Relaxed structures: P-3m1 MgI2(0001) on Cmcm KCuO2(010)

6 cells of MgI2(0001) on 4 of KCuO2(010), with [11-20] along [100]; the film is strained by +3.5% and +0.2% in the plane and −0.8% along its normal. The learned potential PET-MAD placed the film on the substrate, for up to three pairs of terminations. DFT then relaxed up to 6 Å on each side of the interface, with the rest of the substrate held and the rest of the film rigid, and the same atoms of each slab alone.

The interface (32 Cu, 36 I, 32 K, 18 Mg and 64 O atoms), relaxed in r2SCAN+rVV10:
182
Lattice="4.301 0 0 0 21.6253 0 0 0 56" pbc="T T F"
K 2.156 1.352 7.173
K 2.156 6.758 7.173
K 2.156 12.165 7.173
K 2.156 17.571 7.173
O 0.006 0.027 8.088
O 0.005 2.677 8.089
O 0.006 5.434 8.088
O 0.005 8.083 8.089
O 0.006 10.84 8.088
O 0.005 13.489 8.089
O 0.006 16.246 8.088
O 0.005 18.896 8.089
Cu 0.003 1.351 9.341
Cu 0.003 4.055 9.269
Cu 0.003 6.758 9.341
Cu 0.003 9.462 9.269
Cu 0.003 12.164 9.341
Cu 0.003 14.868 9.269
Cu 0.003 17.57 9.341
Cu 0.003 20.274 9.269
O 4.3 2.732 10.52
O 0.001 5.377 10.521
O 4.3 8.139 10.52
O 0.001 10.783 10.521
O 4.3 13.545 10.52
O 0.001 16.189 10.521
O 4.3 18.951 10.52
O 0.001 21.596 10.521
K 2.156 4.053 11.607
K 2.156 9.459 11.607
K 2.156 14.865 11.607
K 2.156 20.272 11.607
K 0 1.352 12.772
K 0 6.758 12.772
K 0 12.164 12.772
K 0 17.57 12.772
O 2.151 0.025 13.862
O 2.151 2.678 13.862
O 2.151 5.432 13.862
O 2.151 8.084 13.862
O 2.151 10.838 13.862
O 2.151 13.49 13.862
O 2.151 16.244 13.862
O 2.151 18.897 13.862
Cu 2.151 1.352 15.115
Cu 2.151 4.055 15.056
Cu 2.151 6.758 15.115
Cu 2.151 9.461 15.056
Cu 2.151 12.164 15.115
Cu 2.151 14.867 15.056
Cu 2.151 17.57 15.115
Cu 2.151 20.274 15.056
O 2.151 2.729 16.309
O 2.151 5.381 16.309
O 2.151 8.135 16.309
O 2.151 10.787 16.309
O 2.151 13.541 16.309
O 2.151 16.193 16.309
O 2.151 18.948 16.309
O 2.151 21.6 16.309
K 0 4.055 17.399
K 0 9.461 17.399
K 0 14.867 17.399
K 0 20.274 17.399
K 2.151 1.352 18.567
K 2.151 6.758 18.567
K 2.151 12.164 18.567
K 2.151 17.57 18.567
O 0 0.025 19.657
O 0 2.678 19.657
O 0 5.432 19.657
O 0 8.084 19.657
O 0 10.838 19.657
O 0 13.49 19.657
O 0 16.244 19.657
O 0 18.897 19.657
Cu 0 1.352 20.91
Cu 0 4.055 20.851
Cu 0 6.758 20.91
Cu 0 9.461 20.851
Cu 0 12.164 20.91
Cu 0 14.867 20.851
Cu 0 17.57 20.91
Cu 0 20.274 20.851
O 0 2.729 22.104
O 0 5.381 22.104
O 0 8.135 22.104
O 0 10.787 22.104
O 0 13.541 22.104
O 0 16.193 22.104
O 0 18.948 22.104
O 0 21.6 22.104
K 2.151 4.055 23.194
K 2.151 9.461 23.194
K 2.151 14.867 23.194
K 2.151 20.274 23.194
K 0.019 1.357 24.354
K 4.284 6.758 24.367
K 4.289 12.163 24.365
K 0.024 17.566 24.352
O 2.183 0.035 25.441
O 2.166 16.244 25.449
O 2.185 18.889 25.439
O 2.156 2.679 25.454
O 2.142 5.439 25.466
O 2.122 8.079 25.47
O 2.124 10.842 25.468
O 2.151 13.482 25.463
Cu 2.148 4.055 26.641
Cu 2.101 9.461 26.648
Cu 2.163 14.867 26.636
Cu 2.209 20.274 26.613
Cu 2.179 1.353 26.7
Cu 2.123 6.757 26.724
Cu 2.131 12.165 26.721
Cu 2.186 17.57 26.695
O 2.155 2.726 27.888
O 2.139 5.371 27.901
O 2.087 8.139 27.903
O 2.089 10.784 27.901
O 2.158 13.553 27.896
O 2.175 16.196 27.883
O 2.226 18.953 27.868
O 2.223 21.593 27.87
K 0.078 20.267 28.726
K 4.298 4.026 28.817
K 4.232 9.46 28.813
K 0.018 14.907 28.804
I 3.781 6.003 31.941
I 1.625 2.36 31.954
I 1.672 9.587 31.989
I 3.777 13.169 31.969
I 1.619 16.809 31.971
I 3.728 20.391 32.106
Mg 1.623 4.782 33.571
Mg 3.809 8.376 33.638
Mg 1.631 11.994 33.622
Mg 3.778 15.587 33.604
Mg 3.773 1.208 33.66
Mg 1.59 19.172 33.715
I 1.612 0 35.312
I 3.771 3.612 35.252
I 1.643 7.175 35.257
I 3.792 10.787 35.266
I 1.631 14.388 35.259
I 3.755 17.963 35.319
I 1.625 2.42 38.801
I 3.775 6.024 38.801
I 1.625 9.628 38.801
I 3.775 13.232 38.801
I 1.625 16.836 38.801
I 3.775 20.441 38.801
Mg 3.776 1.217 40.444
Mg 1.625 4.822 40.444
Mg 3.776 8.426 40.444
Mg 1.625 12.03 40.444
Mg 3.776 15.634 40.444
Mg 1.625 19.238 40.444
I 1.625 0.012 42.085
I 3.776 3.616 42.085
I 1.625 7.221 42.085
I 3.776 10.825 42.085
I 1.625 14.429 42.085
I 3.776 18.033 42.085
I 1.618 2.433 45.604
I 3.769 6.037 45.604
I 1.618 9.641 45.604
I 3.769 13.245 45.604
I 1.618 16.85 45.604
I 3.769 20.454 45.604
Mg 3.768 1.232 47.24
Mg 1.618 4.836 47.24
Mg 3.768 8.44 47.24
Mg 1.618 12.044 47.24
Mg 3.768 15.648 47.24
Mg 1.618 19.253 47.24
I 1.62 0.029 48.868
I 3.771 3.633 48.868
I 1.62 7.237 48.868
I 3.771 10.841 48.868
I 1.62 14.445 48.868
I 3.771 18.05 48.868

The strained slab of P-3m1 MgI2(0001) alone (36 I and 18 Mg atoms), relaxed in r2SCAN+rVV10:
54
Lattice="4.301 0 0 0 21.6253 0 0 0 30.24" pbc="T T F"
I 1.627 2.405 6.697
I 3.779 6.007 6.698
I 1.628 9.614 6.699
I 3.777 13.22 6.698
I 1.628 16.825 6.697
I 3.775 20.429 6.696
Mg 3.778 1.204 8.331
Mg 1.629 4.806 8.331
Mg 3.779 8.409 8.33
Mg 1.627 12.016 8.331
Mg 3.779 15.62 8.329
Mg 1.625 19.226 8.329
I 1.627 0 9.967
I 3.778 3.605 9.968
I 1.628 7.208 9.967
I 3.777 10.809 9.968
I 1.628 14.417 9.967
I 3.775 18.022 9.964
I 1.627 2.434 13.477
I 3.778 6.038 13.477
I 1.627 9.642 13.477
I 3.778 13.246 13.477
I 1.627 16.85 13.477
I 3.778 20.455 13.477
Mg 3.779 1.231 15.12
Mg 1.628 4.836 15.12
Mg 3.779 8.44 15.12
Mg 1.628 12.044 15.12
Mg 3.779 15.648 15.12
Mg 1.628 19.252 15.12
I 1.628 0.026 16.761
I 3.779 3.631 16.761
I 1.628 7.235 16.761
I 3.779 10.839 16.761
I 1.628 14.443 16.761
I 3.779 18.047 16.761
I 1.621 2.447 20.28
I 3.772 6.051 20.28
I 1.621 9.655 20.28
I 3.772 13.259 20.28
I 1.621 16.864 20.28
I 3.772 20.468 20.28
Mg 3.771 1.246 21.916
Mg 1.621 4.85 21.916
Mg 3.771 8.454 21.916
Mg 1.621 12.058 21.916
Mg 3.771 15.662 21.916
Mg 1.621 19.267 21.916
I 1.623 0.043 23.544
I 3.773 3.647 23.544
I 1.623 7.251 23.544
I 3.773 10.855 23.544
I 1.623 14.46 23.544
I 3.773 18.064 23.544
